Relaxed structures from a DFT study of interstitial O at the asymmetric 52.2° grain boundary (3 -4 0)/(2 -11 10) (Σ75) in bcc Mo

They can include metastable forms and reference structures, such as a clean host or a free molecule. Learned potentials proposed many of the starting structures, and made any amorphous part.

The boundary with its guest (Mo294O2), relaxed in r2SCAN:
296
Lattice="9.4523 0 -0.0049 -3.1508 15.7539 0.0076 2.8696 -0.9702 31.4189" pbc="T T T"
Mo 1.578 7.879 0.007
Mo 0.03 5.67 0.309
Mo 3.178 5.675 0.297
Mo 6.325 5.673 0.296
Mo 1.619 3.471 0.604
Mo 4.76 3.473 0.604
Mo 7.915 3.46 0.609
Mo 6.311 1.248 0.926
Mo 0.016 1.252 0.929
Mo 3.172 1.253 0.93
Mo -1.593 14.808 1.272
Mo 1.554 14.809 1.285
Mo 4.702 14.8 1.27
Mo -0.041 12.626 1.6
Mo 3.104 12.616 1.599
Mo 6.256 12.62 1.594
Mo -1.622 10.407 1.892
Mo 1.534 10.402 1.915
Mo 4.68 10.406 1.906
Mo 0.002 8.178 2.209
Mo 3.148 8.184 2.224
Mo 6.285 8.194 2.195
Mo 1.618 5.986 2.539
Mo 4.768 6 2.539
Mo 7.921 5.982 2.521
Mo 0.073 3.793 2.796
Mo 3.215 3.804 2.797
Mo 6.363 3.793 2.78
Mo 7.907 1.52 3.097
Mo 1.619 1.563 3.091
Mo 4.77 1.566 3.11
Mo -0.04 15.111 3.531
Mo 3.094 15.104 3.523
Mo 6.256 15.109 3.498
Mo -1.657 12.948 3.803
Mo 1.49 12.98 3.843
Mo 4.642 12.962 3.816
Mo 3.066 10.732 4.097
Mo -0.084 10.763 4.064
Mo 6.208 10.756 4.074
Mo 7.837 8.497 4.329
Mo 1.603 8.461 4.421
Mo 4.707 8.496 4.437
Mo 6.333 6.292 4.717
Mo 0.082 6.275 4.83
Mo 3.221 6.282 4.796
Mo 7.999 3.967 4.898
Mo 1.735 4.101 5.035
Mo 4.872 4.134 5.012
Mo 0.15 1.881 5.179
Mo 3.29 1.9 5.186
Mo 6.4 1.887 5.196
Mo -1.729 15.407 5.737
Mo 4.519 15.378 5.853
Mo 2.906 13.253 6.12
Mo 6.099 13.319 6.105
Mo 1.378 15.408 6.057
Mo 1.392 11.033 6.213
Mo 4.547 11.103 6.218
Mo 7.669 11.082 6.228
Mo -0.232 13.264 6.156
Mo -0.111 8.797 6.325
O 8.275 5.361 6.378
Mo 6.276 8.755 6.467
Mo 3.189 8.762 6.654
Mo 8.195 1.882 7.229
Mo 3.489 4.3 7.244
Mo 4.975 6.589 7.169
Mo 1.986 1.899 7.275
Mo 5.158 2.214 7.344
Mo 0.319 4.184 7.318
Mo 6.614 4.489 7.298
Mo 1.927 6.427 7.313
Mo 8.573 6.756 7.861
Mo 1.125 8.912 8.399
Mo 7.881 9.536 8.449
Mo 5.261 10.212 8.469
Mo 2.679 11.111 8.46
Mo -0.015 11.753 8.524
Mo 6.811 12.453 8.522
Mo 4.225 13.268 8.503
Mo 1.511 13.967 8.605
Mo -1.124 14.745 8.617
Mo 5.706 15.465 8.748
Mo 6.19 0.355 8.966
Mo 3.497 1.077 9.231
Mo 0.731 1.983 9.418
Mo 7.583 2.761 9.472
Mo 4.977 3.42 9.597
Mo 2.351 4.135 9.587
Mo 9.196 4.935 9.76
Mo 6.529 5.643 9.767
Mo 3.961 6.321 9.754
Mo 1.403 7.019 10.111
Mo 8.259 7.81 10.284
Mo 5.638 8.469 10.257
Mo 3.087 9.253 10.424
Mo 0.464 10.075 10.613
Mo 7.279 10.783 10.667
Mo 4.666 11.505 10.694
Mo 2.042 12.271 10.773
Mo -0.617 12.995 10.828
Mo 6.212 13.731 10.885
Mo 3.581 14.447 10.988
Mo 0.923 15.145 11.123
Mo 1.419 0.127 11.258
Mo 8.215 0.865 11.365
Mo 5.588 1.588 11.492
Mo 2.941 2.324 11.627
Mo 9.761 3.087 11.747
Mo 7.135 3.818 11.835
Mo 4.506 4.555 11.905
Mo 1.911 5.277 12.032
Mo 8.73 6.013 12.176
Mo 6.113 6.746 12.239
Mo 3.52 7.483 12.35
Mo 0.916 8.231 12.506
Mo 7.736 8.981 12.61
Mo 5.141 9.708 12.689
Mo 2.544 10.454 12.793
Mo -0.095 11.212 12.904
Mo 6.72 11.95 12.979
Mo 4.103 12.672 13.063
Mo 1.466 13.4 13.163
Mo -1.178 14.137 13.262
Mo 5.637 14.858 13.363
Mo 6.15 -0.172 13.476
Mo 3.517 0.561 13.593
Mo 10.32 1.291 13.698
Mo 7.685 2.021 13.812
Mo 5.06 2.759 13.918
Mo 2.443 3.495 14.025
Mo 9.265 4.23 14.137
Mo 6.632 4.966 14.236
Mo 4.028 5.705 14.338
Mo 1.415 6.443 14.456
Mo 8.241 7.179 14.57
Mo 5.624 7.92 14.666
Mo 3.028 8.663 14.774
Mo 0.408 9.408 14.886
Mo 7.227 10.145 14.989
Mo 4.613 10.884 15.088
Mo 1.994 11.62 15.192
Mo -0.64 12.355 15.294
Mo 6.181 13.088 15.397
Mo 3.549 13.818 15.494
Mo 0.913 14.546 15.602
Mo 10.879 -0.479 15.705
Mo 8.242 0.249 15.818
Mo 5.606 0.977 15.926
Mo 2.974 1.707 16.024
Mo 9.795 2.44 16.127
Mo 7.161 3.175 16.229
Mo 4.542 3.912 16.332
Mo 1.927 4.651 16.432
Mo 8.746 5.388 16.534
Mo 6.127 6.132 16.647
Mo 3.53 6.875 16.754
Mo 0.914 7.616 16.851
Mo 7.74 8.353 16.965
Mo 5.126 9.09 17.083
Mo 2.523 9.829 17.185
Mo -0.11 10.566 17.284
Mo 6.711 11.3 17.395
Mo 4.095 12.037 17.502
Mo 1.47 12.775 17.609
Mo -1.166 13.504 17.723
Mo 5.638 14.234 17.827
Mo 3.005 14.967 17.945
Mo 3.517 -0.062 18.058
Mo 10.332 0.658 18.159
Mo 7.688 1.396 18.257
Mo 5.052 2.124 18.358
Mo 2.434 2.845 18.442
Mo 9.25 3.584 18.517
Mo 6.61 4.342 18.628
Mo 4.014 5.088 18.732
Mo 1.419 5.815 18.811
Mo 8.238 6.564 18.914
Mo 5.635 7.313 19.071
Mo 3.041 8.049 19.182
Mo 0.424 8.783 19.245
Mo 7.244 9.519 19.388
Mo 4.648 10.241 19.515
Mo 2.019 10.977 19.585
Mo -0.607 11.709 19.673
Mo 6.214 12.472 19.793
Mo 3.566 13.208 19.928
Mo 0.94 13.931 20.056
Mo 7.735 14.669 20.163
Mo 8.232 -0.349 20.298
Mo 5.574 0.348 20.433
Mo 2.943 1.065 20.536
Mo 9.771 1.801 20.593
Mo 7.113 2.525 20.648
Mo 4.489 3.29 20.726
Mo 1.875 4.012 20.754
Mo 8.69 4.721 20.808
Mo 6.067 5.542 20.997
Mo 0.896 6.985 21.137
Mo 3.516 6.326 21.163
Mo 7.751 7.776 21.31
Mo 5.193 8.475 21.666
Mo 2.626 9.152 21.654
Mo -0.041 9.861 21.66
Mo 6.803 10.66 21.833
Mo 4.177 11.375 21.824
Mo 1.572 12.035 21.949
Mo 8.424 12.813 22.002
Mo 5.657 13.719 22.189
Mo 2.965 14.441 22.455
Mo 3.449 -0.669 22.673
Mo 10.279 0.051 22.804
Mo 7.644 0.828 22.816
Mo 4.929 1.528 22.918
Mo 2.344 2.342 22.899
Mo 9.17 3.043 22.897
Mo 6.476 3.684 22.961
Mo 3.894 4.583 22.951
Mo 1.274 5.259 22.971
Mo 8.03 5.883 23.021
Mo 0.581 8.039 23.56
Mo 7.227 8.369 24.107
Mo 2.54 10.306 24.122
Mo 8.835 10.612 24.103
Mo 3.997 12.581 24.077
Mo 7.168 12.897 24.145
Mo 5.665 10.495 24.177
Mo 0.959 12.913 24.192
Mo 4.18 8.207 24.252
Mo 5.966 6.033 24.766
Mo 2.879 6.041 24.953
O 0.896 9.423 25.044
Mo 9.266 5.998 25.096
Mo 1.485 3.714 25.192
Mo 4.608 3.692 25.203
Mo 7.762 3.763 25.208
Mo 3.055 1.476 25.316
Mo 6.249 1.542 25.301
Mo 9.387 1.531 25.265
Mo 7.776 -0.612 25.364
Mo 4.635 -0.582 25.568
Mo 10.884 -0.611 25.684
Mo 2.755 12.909 26.225
Mo 5.865 12.896 26.235
Mo 9.004 12.914 26.242
Mo 4.283 10.661 26.409
Mo 7.42 10.695 26.386
Mo 1.156 10.828 26.523
Mo 5.934 8.514 26.625
Mo 9.073 8.521 26.591
Mo 2.822 8.504 26.704
Mo 4.447 6.299 26.983
Mo 7.551 6.334 27
Mo 1.318 6.298 27.092
Mo 2.947 4.039 27.347
Mo 6.089 4.063 27.324
Mo 9.239 4.033 27.357
Mo 4.513 1.834 27.604
Mo 7.665 1.816 27.578
Mo 10.811 1.847 27.618
Mo 2.898 -0.313 27.922
Mo 6.061 -0.308 27.898
Mo 9.195 -0.316 27.89
Mo 4.385 13.229 28.31
Mo 7.535 13.232 28.33
Mo 1.248 13.276 28.323
Mo 2.792 11.003 28.64
Mo 5.939 10.991 28.624
Mo 9.081 11.003 28.625
Mo 1.233 8.813 28.9
Mo 4.387 8.795 28.882
Mo 7.536 8.81 28.881
Mo 2.869 6.602 29.226
Mo 6.006 6.611 29.197
Mo 9.152 6.617 29.212
Mo 4.475 4.39 29.515
Mo 7.621 4.394 29.505
Mo 10.777 4.389 29.529
Mo 2.899 2.176 29.826
Mo 6.051 2.179 29.822
Mo 9.195 2.17 29.821
Mo 7.6 -0.014 30.135
Mo 10.748 -0.012 30.149
Mo 4.452 -0.004 30.151
Mo 2.843 13.548 30.495
Mo 5.982 13.543 30.49
Mo 9.139 13.544 30.492
Mo 1.24 11.335 30.811
Mo 4.395 11.323 30.816
Mo 7.536 11.325 30.817
Mo 2.829 9.122 31.125
Mo 5.976 9.121 31.124
Mo 9.124 9.126 31.112
Mo 1.294 6.907 31.419
Mo 7.576 6.917 31.413
